Relaxed structures: Pnma MoO3(100) on I41/amd Mg2NF(001)

5 cells of MoO3(100) on 4 of Mg2NF(001), with [012] along [100]; the film is strained by +0.8% and −4.7% in the plane and +1.8% along its normal. The learned potential PET-MAD placed the film on the substrate, for up to three pairs of terminations. DFT then relaxed up to 6 Å on each side of the interface, with the rest of the substrate held and the rest of the film rigid, and the same atoms of each slab alone.

The interface (32 F, 64 Mg, 30 Mo, 32 N and 90 O atoms), relaxed in r2SCAN+rVV10:
248
Lattice="8.3123 0 0 0 8.3123 0 0 0 53.76" pbc="T T F"
Mg 2.074 2.078 6.74
Mg 6.23 2.078 6.74
Mg 2.074 6.234 6.74
Mg 6.23 6.234 6.74
F 4.154 2.078 6.802
F 8.31 2.078 6.802
F 4.154 6.234 6.802
F 8.31 6.234 6.802
N 2.074 0 7.07
N 6.23 0 7.07
N 2.074 4.156 7.07
N 6.23 4.156 7.07
Mg 4.153 4.154 7.328
Mg 8.309 4.154 7.328
Mg 4.153 8.31 7.328
Mg 8.309 8.31 7.328
Mg 2.076 -0.001 9.167
Mg 6.232 -0.001 9.167
Mg 2.076 4.155 9.167
Mg 6.232 4.155 9.167
N 4.155 0 9.543
N 8.311 0 9.543
N 4.155 4.156 9.543
N 8.311 4.156 9.543
F 2.077 2.076 9.6
F 6.233 2.076 9.6
F 2.077 6.233 9.6
F 6.233 6.233 9.6
Mg 4.154 2.077 9.932
Mg 8.31 2.077 9.932
Mg 4.154 6.234 9.932
Mg 8.31 6.234 9.932
Mg 0 0 11.674
Mg 4.156 0 11.674
Mg 0 4.156 11.674
Mg 4.156 4.156 11.674
F 2.078 0 12.043
F 6.234 0 12.043
N 0 2.078 12.043
N 4.156 2.078 12.043
F 2.078 4.156 12.043
F 6.234 4.156 12.043
N 0 6.234 12.043
N 4.156 6.234 12.043
Mg 2.078 2.078 12.412
Mg 6.234 2.078 12.412
Mg 2.078 6.234 12.412
Mg 6.234 6.234 12.412
Mg 0 2.078 14.171
Mg 4.156 2.078 14.171
Mg 0 6.234 14.171
Mg 4.156 6.234 14.171
F 0 0 14.54
F 4.156 0 14.54
N 2.078 2.078 14.54
N 6.234 2.078 14.54
F 0 4.156 14.54
F 4.156 4.156 14.54
N 2.078 6.234 14.54
N 6.234 6.234 14.54
Mg 2.078 0 14.909
Mg 6.234 0 14.909
Mg 2.078 4.156 14.909
Mg 6.234 4.156 14.909
Mg 2.078 2.078 16.668
Mg 6.234 2.078 16.668
Mg 2.078 6.234 16.668
Mg 6.234 6.234 16.668
N 2.078 0 17.036
N 6.234 0 17.036
F 0 2.078 17.036
F 4.156 2.078 17.036
N 2.078 4.156 17.036
N 6.234 4.156 17.036
F 0 6.234 17.036
F 4.156 6.234 17.036
Mg 0 0 17.405
Mg 4.156 0 17.405
Mg 0 4.156 17.405
Mg 4.156 4.156 17.405
Mg 2.078 0 19.164
Mg 6.234 0 19.164
Mg 2.078 4.156 19.164
Mg 6.234 4.156 19.164
N 0 0 19.533
N 4.156 0 19.533
F 2.078 2.078 19.533
F 6.234 2.078 19.533
N 0 4.156 19.533
N 4.156 4.156 19.533
F 2.078 6.234 19.533
F 6.234 6.234 19.533
Mg 0 2.078 19.902
Mg 4.156 2.078 19.902
Mg 0 6.234 19.902
Mg 4.156 6.234 19.902
Mg 0 4.161 21.684
Mg 4.153 4.166 21.699
Mg 0.002 8.307 21.684
Mg 4.16 8.302 21.701
F 6.243 0.005 21.935
F 2.07 4.151 21.935
F 6.24 4.162 21.913
F 2.074 8.305 21.912
N 0.001 2.078 22.026
N 4.157 2.078 21.996
N 0.001 6.234 22.03
N 4.157 6.234 22.028
Mg 2.071 2.065 22.354
Mg 6.242 2.091 22.354
Mg 2.05 6.228 22.438
Mg 6.263 6.24 22.438
Mg 4.158 2.078 24.156
Mg 4.158 6.233 24.207
F 4.207 0.01 24.344
Mg 0.001 2.076 24.251
N 2.093 2.024 24.43
N 6.222 2.128 24.43
F 4.108 4.144 24.357
N 2.091 6.208 24.526
N 6.225 6.259 24.526
Mg 0.002 6.234 24.603
F 0.018 0.022 24.762
F 8.297 4.131 24.766
Mg 6.236 0.058 25.013
Mg 2.08 4.096 25.012
Mg 6.152 4.172 25.031
Mg 2.167 8.294 25.03
O 5.128 4.391 26.832
O 0.009 6.232 26.842
O 3.205 8.071 26.829
O 6.549 0.863 26.885
O 1.786 3.293 26.885
O 0.012 2.074 28.546
Mo 5.024 4.542 28.547
Mo 0.012 6.232 28.55
Mo 3.315 7.923 28.544
Mo 6.658 1.19 28.57
Mo 1.683 2.964 28.569
O 6.667 5.399 28.825
O 1.67 7.059 28.813
O 4.958 0.405 28.871
O 3.378 3.74 28.872
O 4.168 6.229 28.873
O 2.469 1.269 29.02
O 5.863 2.877 29.026
O 0.826 4.581 29.103
O 7.509 7.879 29.102
O 6.685 1.255 30.882
O 1.663 2.896 30.883
O 5.021 4.58 30.898
O 3.32 7.881 30.905
O 0.02 6.232 30.956
O 0.857 0.421 31.184
O 4.182 2.084 31.176
O 7.513 3.737 31.182
O 2.534 5.391 31.167
O 5.835 7.081 31.167
Mo 2.541 1.26 31.483
Mo 5.87 2.925 31.481
Mo 0.879 4.588 31.485
Mo 4.205 6.247 31.486
Mo 7.533 7.906 31.485
O 2.528 1.252 33.147
O 5.853 2.914 33.147
O 0.866 4.577 33.147
O 4.191 6.239 33.147
O 7.516 7.902 33.147
O 5.019 0.417 33.772
O 0.031 2.079 33.772
O 3.356 3.742 33.772
O 6.681 5.404 33.772
O 1.694 7.067 33.772
Mo 4.955 0.397 35.442
Mo 8.28 2.059 35.442
Mo 3.293 3.721 35.442
Mo 6.618 5.384 35.442
Mo 1.63 7.046 35.442
O 6.679 1.363 35.76
O 1.692 3.026 35.76
O 5.016 4.688 35.76
O 0.029 6.351 35.76
O 3.354 8.013 35.76
O 0.936 0.522 35.957
O 4.261 2.185 35.957
O 7.586 3.847 35.957
O 2.599 5.51 35.957
O 5.924 7.172 35.957
O 5.108 0.523 37.889
O 0.121 2.185 37.889
O 3.446 3.848 37.889
O 6.771 5.51 37.889
O 1.783 7.173 37.889
O 2.688 1.353 38.086
O 6.013 3.015 38.086
O 1.025 4.678 38.086
O 4.35 6.34 38.086
O 7.675 8.003 38.086
Mo 1.095 0.638 38.406
Mo 4.42 2.301 38.406
Mo 7.745 3.963 38.406
Mo 2.758 5.626 38.406
Mo 6.082 7.288 38.406
O 1.035 0.612 40.076
O 4.36 2.274 40.076
O 7.685 3.937 40.076
O 2.698 5.599 40.076
O 6.023 7.262 40.076
O 6.856 1.443 40.697
O 1.868 3.105 40.697
O 5.193 4.768 40.697
O 0.206 6.43 40.697
O 3.531 8.092 40.697
Mo 6.899 1.466 42.365
Mo 1.912 3.129 42.365
Mo 5.237 4.791 42.365
Mo 0.25 6.454 42.365
Mo 3.575 8.116 42.365
O 5.146 0.582 42.701
O 0.159 2.244 42.701
O 3.484 3.907 42.701
O 6.809 5.569 42.701
O 1.821 7.232 42.701
O 2.601 1.388 42.867
O 5.926 3.05 42.867
O 0.939 4.713 42.867
O 4.264 6.375 42.867
O 7.589 8.037 42.867
O 6.79 1.404 44.836
O 1.802 3.067 44.836
O 5.127 4.729 44.836
O 0.14 6.392 44.836
O 3.465 8.054 44.836
O 0.908 0.566 45.027
O 4.232 2.229 45.027
O 7.557 3.891 45.027
O 2.57 5.554 45.027
O 5.895 7.216 45.027
Mo 2.508 1.299 45.358
Mo 5.833 2.962 45.358
Mo 0.845 4.624 45.358
Mo 4.17 6.286 45.358
Mo 7.495 7.949 45.358
O 2.56 1.314 47.019
O 5.885 2.977 47.019
O 0.898 4.639 47.019
O 4.223 6.301 47.019
O 7.548 7.964 47.019

The strained slab of Pnma MoO3(100) alone (30 Mo and 90 O atoms), relaxed in r2SCAN+rVV10:
120
Lattice="8.3123 0 0 0 8.3123 0 0 0 33.6" pbc="T T F"
O 6.812 1.283 6.754
O 1.824 2.946 6.753
O 5.152 4.609 6.753
O 0.161 6.27 6.753
O 3.49 7.934 6.753
Mo 6.865 1.301 8.416
Mo 1.878 2.964 8.415
Mo 5.203 4.627 8.415
Mo 0.215 6.289 8.415
Mo 3.541 7.952 8.415
O 5.15 0.349 8.749
O 0.162 2.012 8.748
O 3.487 3.674 8.746
O 1.825 6.999 8.745
O 6.812 5.337 8.75
O 2.58 1.183 8.932
O 5.905 2.845 8.933
O 0.918 4.508 8.933
O 4.243 6.171 8.932
O 7.568 7.833 8.933
O 6.766 1.196 10.896
O 1.778 2.859 10.896
O 5.103 4.521 10.896
O 0.116 6.184 10.896
O 3.44 7.846 10.896
O 0.902 0.306 11.075
O 4.227 1.968 11.075
O 7.552 3.631 11.075
O 2.565 5.293 11.075
O 5.89 6.955 11.075
Mo 2.433 1.161 11.409
Mo 5.758 2.823 11.409
Mo 0.771 4.485 11.409
Mo 4.096 6.148 11.409
Mo 7.421 7.81 11.409
O 2.485 1.191 13.075
O 5.81 2.854 13.075
O 0.823 4.516 13.075
O 4.147 6.179 13.075
O 7.472 7.841 13.075
O 4.975 0.356 13.701
O 8.3 2.019 13.701
O 3.313 3.681 13.701
O 6.638 5.344 13.701
O 1.651 7.006 13.701
Mo 4.912 0.336 15.37
Mo 8.237 1.998 15.37
Mo 3.249 3.661 15.37
Mo 6.574 5.323 15.37
Mo 1.587 6.986 15.37
O 6.636 1.302 15.688
O 1.648 2.965 15.688
O 4.973 4.627 15.688
O 8.298 6.29 15.688
O 3.311 7.952 15.688
O 0.893 0.462 15.885
O 4.218 2.124 15.885
O 7.543 3.786 15.885
O 2.555 5.449 15.885
O 5.88 7.111 15.885
O 5.065 0.462 17.817
O 0.078 2.124 17.817
O 3.403 3.787 17.817
O 6.728 5.449 17.817
O 1.74 7.112 17.817
O 2.644 1.292 18.014
O 5.969 2.954 18.014
O 0.982 4.617 18.014
O 4.307 6.279 18.014
O 7.632 7.942 18.014
Mo 1.052 0.578 18.334
Mo 4.377 2.24 18.334
Mo 7.702 3.903 18.334
Mo 2.714 5.565 18.334
Mo 6.039 7.228 18.334
O 0.992 0.551 20.004
O 4.317 2.213 20.004
O 7.642 3.876 20.004
O 2.654 5.538 20.004
O 5.979 7.201 20.004
O 6.812 1.382 20.625
O 1.825 3.044 20.625
O 5.15 4.707 20.625
O 0.163 6.369 20.625
O 3.487 8.032 20.625
Mo 6.856 1.405 22.293
Mo 1.869 3.068 22.293
Mo 5.194 4.73 22.293
Mo 0.206 6.393 22.293
Mo 3.531 8.055 22.293
O 5.103 0.521 22.629
O 0.116 2.183 22.629
O 3.441 3.846 22.629
O 6.766 5.508 22.629
O 1.778 7.171 22.629
O 2.558 1.327 22.796
O 5.883 2.989 22.796
O 0.896 4.652 22.796
O 4.221 6.314 22.796
O 7.545 7.977 22.796
O 6.747 1.343 24.765
O 1.759 3.006 24.765
O 5.084 4.668 24.765
O 0.097 6.331 24.765
O 3.422 7.993 24.765
O 0.864 0.505 24.956
O 4.189 2.168 24.956
O 7.514 3.83 24.956
O 2.527 5.493 24.956
O 5.852 7.155 24.956
Mo 2.464 1.238 25.286
Mo 5.789 2.901 25.286
Mo 0.802 4.563 25.286
Mo 4.127 6.226 25.286
Mo 7.452 7.888 25.286
O 2.517 1.253 26.948
O 5.842 2.916 26.948
O 0.855 4.578 26.948
O 4.179 6.241 26.948
O 7.504 7.903 26.948
